Relaxed crystal structures

Ca2MnRuO6 (P21/c), relaxed in r2SCAN:
{"group": "P2_1/n", "cell": {"a": 5.303, "b": 5.449, "c": 7.56, "beta": 89.99}, "sites": [["Ca", "4e", 0.9882, 0.051, 0.2505], ["Mn", "2b", 0.5, 0, 0], ["Ru", "2c", 0, 0.5, 0], ["O", "4e", 0.0847, 0.4762, 0.2529], ["O", "4e", 0.7014, 0.2923, 0.0443], ["O", "4e", 0.2051, 0.2019, 0.9566]]}

Ca2RuTcO6 (P21/c), relaxed in r2SCAN:
{"group": "P2_1/c", "cell": {"a": 7.679, "b": 5.358, "c": 5.568, "beta": 89.67}, "sites": [["Ca", "4e", 0.2456, 0.9836, 0.0577], ["Ru", "2c", 0, 0, 0.5], ["Tc", "2d", 0.5, 0, 0.5], ["O", "4e", 0.2499, 0.0984, 0.4713], ["O", "4e", 0.047, 0.6979, 0.2975], ["O", "4e", 0.4508, 0.7012, 0.295]]}

Ca2HfRuO6 (Cc), relaxed in r2SCAN:
{"group": "Cc", "cell": {"a": 10.931, "b": 11.279, "c": 9.53, "beta": 125.01}, "sites": [["Ca", "4a", 0.5968, 0.9039, 0.2401], ["Ca", "4a", 0.1185, 0.902, 0.25], ["Ca", "4a", 0.3682, 0.1444, 0.2431], ["Ca", "4a", 0.8748, 0.157, 0.2484], ["Ru", "4a", 0.2405, 0.8748, -0.003], ["Ru", "4a", 0.4912, 0.1252, 0.9929], ["Hf", "4a", -0.0134, 0.1253, -0.0068], ["Hf", "4a", 0.7405, 0.874, 0.9956], ["O", "4a", 0.1625, 0.1122, 0.2511], ["O", "4a", 0.6599, 0.1089, 0.2386], ["O", "4a", 0.322, 0.8624, 0.2456], ["O", "4a", 0.8069, 0.8545, 0.2442], ["O", "4a", 0.3623, 0.024, 0.0394], ["O", "4a", 0.1175, 0.7276, 0.9495], ["O", "4a", 0.8684, 0.0225, 0.0543], ["O", "4a", 0.6098, 0.7254, 0.9368], ["O", "4a", 0.0689, 0.9749, 0.9494], ["O", "4a", 0.4119, 0.7761, 0.0466], ["O", "4a", 0.562, 0.9798, 0.9406], ["O", "4a", 0.917, 0.7706, 0.0443]]}

Ca2RuNbO7 (Ima2), relaxed in r2SCAN:
{"group": "Ima2", "cell": {"a": 10.256, "b": 7.403, "c": 7.299}, "sites": [["Ca", "4a", 0, 0, 0], ["Ca", "4b", 0.25, 0.2203, 0.2542], ["Ru", "4a", 0, 0, 0.4953], ["Nb", "4b", 0.25, 0.7386, 0.2638], ["O", "4b", 0.25, 0.648, 0.504], ["O", "8c", 0.0951, 0.2285, 0.4996], ["O", "8c", 0.1148, 0.5717, 0.1949], ["O", "8c", 0.118, 0.5638, 0.7973]]}

Ca2Ru2O7 (Ima2), relaxed in r2SCAN:
{"group": "Ima2", "cell": {"a": 10.087, "b": 7.385, "c": 7.158}, "sites": [["Ca", "4a", 0, 0, 0], ["Ca", "4b", 0.25, 0.2315, 0.2524], ["Ru", "4a", 0, 0, 0.5037], ["Ru", "4b", 0.25, 0.7498, 0.7536], ["O", "4b", 0.25, 0.6631, 0.5013], ["O", "8c", 0.0949, 0.229, 0.5], ["O", "8c", 0.1173, 0.5701, 0.2031], ["O", "8c", 0.1186, 0.5609, 0.7931]]}

Ca2AuRuO6 (Imma), relaxed in LAK:
{"group": "Imma", "cell": {"a": 6.898, "b": 10.276, "c": 7.569}, "sites": [["Ca", "4a", 0, 0, 0], ["Ca", "4c", 0.25, 0.25, 0.25], ["Ru", "4b", 0, 0, 0.5], ["Au", "4d", 0.25, 0.25, 0.75], ["O", "8h", 0, 0.5887, 0.7272], ["O", "16j", 0.2201, 0.1219, 0.5529]]}

Ca2RuSbO7 (Imma), relaxed in r2SCAN:
{"group": "Imma", "cell": {"a": 7.244, "b": 10.144, "c": 7.427}, "sites": [["Ca", "4a", 0, 0, 0], ["Ca", "4c", 0.25, 0.25, 0.25], ["Ru", "4b", 0, 0, 0.5], ["Sb", "4d", 0.25, 0.25, 0.75], ["O", "4e", 0, 0.25, 0.8538], ["O", "8h", 0, 0.0927, 0.2724], ["O", "16j", 0.2051, 0.1179, 0.5617]]}

Ca2RuSbO7 (Imma), relaxed in HSE06:
{"group": "Imma", "cell": {"a": 7.226, "b": 10.125, "c": 7.417}, "sites": [["Ca", "4a", 0, 0, 0], ["Ca", "4c", 0.25, 0.25, 0.25], ["Ru", "4b", 0, 0, 0.5], ["Sb", "4d", 0.25, 0.25, 0.75], ["O", "4e", 0, 0.25, 0.8533], ["O", "8h", 0, 0.0918, 0.274], ["O", "16j", 0.2036, 0.1176, 0.5629]]}
